Relaxed point defects in TiVC2 (I41/amd)

Each is one defect in a periodic cell, named by the atoms that it adds and removes. Nearby atoms may have rearranged, and its site needn't be the most stable one. Unless it was free, the lattice is the bulk crystal's, which may come from another functional.

One interstitial H atom (C8HTi4V4), relaxed in r2SCAN with the lattice free:
17
Lattice="2.111 -2.1127 4.2435 0.016 -0.044 -8.5168 4.2666 4.2981 0.014" pbc="T T T"
Ti 4.249 2.088 -6.364
C 2.156 2.014 -6.343
C 4.257 4.228 -6.332
C 2.126 -0.058 -4.275
Ti 2.154 2.065 -4.211
C 4.25 2.104 -4.213
Ti 6.351 2.121 -4.222
H 3.74 0.631 -2.79
Ti 2.094 -0.072 -2.103
C 2.137 2.089 -2.084
V 4.312 2.29 -2.068
C 4.25 4.261 -2.096
V 2.172 2.006 -0.112
C 2.119 -0.036 0.022
C 4.238 2.116 0
V 6.347 2.165 0.009
V 2.053 -0.09 2.145
